Relaxed structures: Fm-3m CaTe(100) on P-3m1 CaMg2Bi2(10-11)

6 cells of CaTe(100) on 3 of CaMg2Bi2(10-11), with [01-1] along [2-1-1-3]; the film is strained by +3.8% and −2.1% in the plane and −0.1% along its normal. The learned potential PET-MAD placed the film on the substrate, for up to three pairs of terminations. DFT then relaxed up to 6 Å on each side of the interface, with the rest of the substrate held and the rest of the film rigid, and the same atoms of each slab alone.

The interface (42 Bi, 57 Ca, 42 Mg and 36 Te atoms), relaxed in r2SCAN+rVV10:
177
Lattice="2.367 8.6799 0 -14.2023 0 0 0 0 56" pbc="T T F"
Mg -9.474 2.019 7.094
Mg -4.74 2.019 7.094
Mg -0.006 2.019 7.094
Bi -11.841 3.544 7.397
Bi -7.107 3.544 7.397
Bi -2.373 3.544 7.397
Ca -9.472 5.809 7.957
Ca -4.738 5.809 7.957
Ca -0.004 5.809 7.957
Bi -11.84 8.034 8.032
Bi -7.106 8.034 8.032
Bi -2.372 8.034 8.032
Mg -11.84 0.822 8.905
Mg -7.106 0.822 8.905
Mg -2.372 0.822 8.905
Mg -11.834 3.849 10.323
Mg -7.1 3.849 10.323
Mg -2.366 3.849 10.323
Bi -9.47 5.39 11.137
Bi -4.736 5.39 11.137
Bi -0.001 5.39 11.137
Ca -11.835 7.703 11.38
Ca -7.101 7.703 11.38
Ca -2.367 7.703 11.38
Bi -11.835 1.271 11.789
Bi -7.101 1.271 11.789
Bi -2.367 1.271 11.789
Mg -9.468 2.792 12.524
Mg -4.734 2.792 12.524
Mg 0 2.792 12.524
Mg -9.468 5.819 14.004
Mg -4.734 5.819 14.004
Mg 0 5.819 14.004
Bi -11.835 7.34 14.739
Bi -7.101 7.34 14.739
Bi -2.367 7.34 14.739
Ca -11.835 0.934 15.071
Ca -7.101 0.934 15.071
Ca -2.367 0.934 15.071
Bi -9.468 3.208 15.403
Bi -4.734 3.208 15.403
Bi 0 3.208 15.403
Mg -11.835 4.729 16.138
Mg -7.101 4.729 16.138
Mg -2.367 4.729 16.138
Mg -11.835 7.755 17.617
Mg -7.101 7.755 17.617
Mg -2.367 7.755 17.617
Bi -11.835 0.596 18.353
Bi -7.101 0.596 18.353
Bi -2.367 0.596 18.353
Ca -9.468 2.87 18.685
Ca -4.734 2.87 18.685
Ca 0 2.87 18.685
Bi -11.835 5.144 19.016
Bi -7.101 5.144 19.016
Bi -2.367 5.144 19.016
Mg -9.468 6.665 19.752
Mg -4.734 6.665 19.752
Mg 0 6.665 19.752
Mg -11.835 1.012 21.231
Mg -7.101 1.012 21.231
Mg -2.367 1.012 21.231
Bi -9.468 2.533 21.966
Bi -4.734 2.533 21.966
Bi 0 2.533 21.966
Ca -11.835 4.807 22.298
Ca -7.101 4.807 22.298
Ca -2.367 4.807 22.298
Bi -9.468 7.081 22.63
Bi -4.734 7.081 22.63
Bi 0 7.081 22.63
Mg -11.835 8.602 23.366
Mg -7.101 8.602 23.366
Mg -2.367 8.602 23.366
Mg -9.468 2.949 24.845
Mg -4.734 2.949 24.845
Mg 0 2.949 24.845
Bi -11.835 4.469 25.58
Bi -7.101 4.469 25.58
Bi -2.367 4.469 25.58
Ca -9.474 6.742 25.949
Ca 0.01 6.753 25.926
Ca -4.737 6.698 25.989
Bi -9.466 0.287 26.241
Bi -4.693 0.328 26.244
Bi 0.026 0.336 26.251
Mg -7.099 1.801 26.894
Mg -11.8 1.861 26.934
Mg -2.314 1.893 27.019
Mg -7.119 4.872 28.431
Mg -11.785 5.024 28.404
Mg -2.313 4.951 28.478
Bi 0.027 6.593 29.256
Bi -9.488 6.421 29.409
Ca -2.483 8.494 29.424
Ca -14.106 0.092 29.543
Bi -4.827 6.225 29.451
Ca -7.118 8.562 29.561
Bi -7.085 2.07 29.754
Bi -11.707 2.303 29.784
Bi -2.114 2.34 29.898
Mg -4.656 3.466 30.341
Mg -9.33 3.741 30.419
Mg 0.283 3.99 30.411
Ca -10.236 6.671 32.887
Ca -0.305 8.038 32.937
Te -7.494 8.245 32.89
Te 0.023 0.766 32.953
Ca -7.143 1.052 32.999
Te 1.115 5.111 33.012
Ca -5.914 5.515 32.962
Te -3.107 6.883 32.977
Ca -11.496 2.317 33.053
Te -4.501 2.572 33.121
Ca -1.761 3.843 33.115
Te -8.717 3.908 33.146
Ca -0.02 0.904 36.143
Te -10.293 6.724 36.135
Ca -3.183 6.797 36.145
Ca -7.535 8.197 36.142
Te -0.416 8.198 36.142
Te -7.156 0.985 36.182
Te -11.477 2.381 36.196
Ca -4.408 2.441 36.216
Te -1.619 3.835 36.201
Ca -8.722 3.871 36.235
Ca 1.145 5.269 36.18
Te -5.959 5.354 36.158
Ca -7.14 0.96 39.34
Te -0.039 0.96 39.34
Ca -11.48 2.406 39.34
Te -4.379 2.406 39.34
Te -8.718 3.853 39.34
Ca -1.617 3.853 39.34
Ca -5.957 5.3 39.34
Te 1.144 5.3 39.34
Ca -10.296 6.746 39.34
Te -3.195 6.746 39.34
Te -7.535 8.193 39.34
Ca -0.434 8.193 39.34
Te -7.14 0.96 42.519
Ca -0.039 0.96 42.519
Te -11.48 2.406 42.519
Ca -4.379 2.406 42.519
Ca -8.718 3.853 42.519
Te -1.617 3.853 42.519
Te -5.957 5.3 42.519
Ca 1.144 5.3 42.519
Te -10.296 6.746 42.519
Ca -3.195 6.746 42.519
Ca -7.535 8.193 42.519
Te -0.434 8.193 42.519
Ca -7.136 0.962 45.717
Te -0.037 0.962 45.663
Ca -11.476 2.409 45.717
Te -4.376 2.409 45.663
Te -8.716 3.856 45.663
Ca -1.613 3.855 45.717
Ca -5.953 5.302 45.717
Te 1.147 5.302 45.663
Ca -10.292 6.749 45.717
Te -3.193 6.749 45.663
Te -7.532 8.195 45.663
Ca -0.429 8.195 45.717
Ca -0.035 0.958 48.748
Ca -4.374 2.405 48.748
Ca -8.714 3.852 48.748
Ca 1.149 5.298 48.748
Ca -3.191 6.745 48.748
Ca -7.53 8.191 48.748
Te -7.136 0.958 48.913
Te -11.475 2.405 48.913
Te -1.613 3.852 48.913
Te -5.952 5.298 48.913
Te -10.292 6.745 48.913
Te -0.429 8.192 48.913

The strained slab of Fm-3m CaTe(100) alone (36 Ca and 36 Te atoms), relaxed in r2SCAN+rVV10:
72
Lattice="2.367 8.6799 0 -14.2023 0 0 0 0 30.24" pbc="T T F"
Te -0.037 0.959 7.138
Te -4.376 2.404 7.138
Te -8.716 3.853 7.137
Te 1.146 5.298 7.137
Te -3.193 6.746 7.139
Te -7.533 8.193 7.136
Ca -7.138 0.959 7.305
Ca -11.477 2.405 7.307
Ca -1.614 3.848 7.305
Ca -5.953 5.298 7.307
Ca -10.293 6.744 7.304
Ca -0.431 8.188 7.305
Ca -0.037 0.959 10.331
Ca -4.376 2.403 10.331
Ca -8.716 3.853 10.33
Ca 1.147 5.297 10.331
Ca -3.193 6.74 10.333
Ca -7.533 8.196 10.33
Te -7.142 0.964 10.386
Te -11.48 2.41 10.386
Te -1.616 3.854 10.386
Te -5.957 5.306 10.388
Te -10.296 6.749 10.385
Te -0.433 8.192 10.388
Ca -7.14 0.962 13.531
Te -0.039 0.962 13.531
Ca -11.48 2.408 13.531
Te -4.379 2.408 13.531
Te -8.718 3.855 13.531
Ca -1.617 3.855 13.531
Ca -5.957 5.302 13.531
Te 1.144 5.302 13.531
Ca -10.296 6.748 13.531
Te -3.195 6.748 13.531
Te -7.535 8.195 13.531
Ca -0.434 8.195 13.531
Te -7.14 0.962 16.709
Ca -0.039 0.962 16.709
Te -11.48 2.408 16.709
Ca -4.379 2.408 16.709
Ca -8.718 3.855 16.709
Te -1.617 3.855 16.709
Te -5.957 5.302 16.709
Ca 1.144 5.302 16.709
Te -10.296 6.748 16.709
Ca -3.195 6.748 16.709
Ca -7.535 8.195 16.709
Te -0.434 8.195 16.709
Ca -7.136 0.964 19.908
Te -0.037 0.964 19.854
Ca -11.476 2.41 19.908
Te -4.376 2.411 19.854
Te -8.716 3.858 19.854
Ca -1.613 3.857 19.908
Ca -5.953 5.304 19.908
Te 1.147 5.304 19.854
Ca -10.292 6.751 19.908
Te -3.193 6.751 19.854
Te -7.532 8.197 19.854
Ca -0.43 8.197 19.908
Ca -0.035 0.96 22.939
Ca -4.375 2.407 22.939
Ca -8.714 3.853 22.939
Ca 1.149 5.3 22.939
Ca -3.191 6.747 22.939
Ca -7.531 8.194 22.939
Te -7.136 0.96 23.104
Te -11.475 2.407 23.104
Te -1.613 3.854 23.104
Te -5.952 5.3 23.104
Te -10.292 6.747 23.104
Te -0.429 8.194 23.104
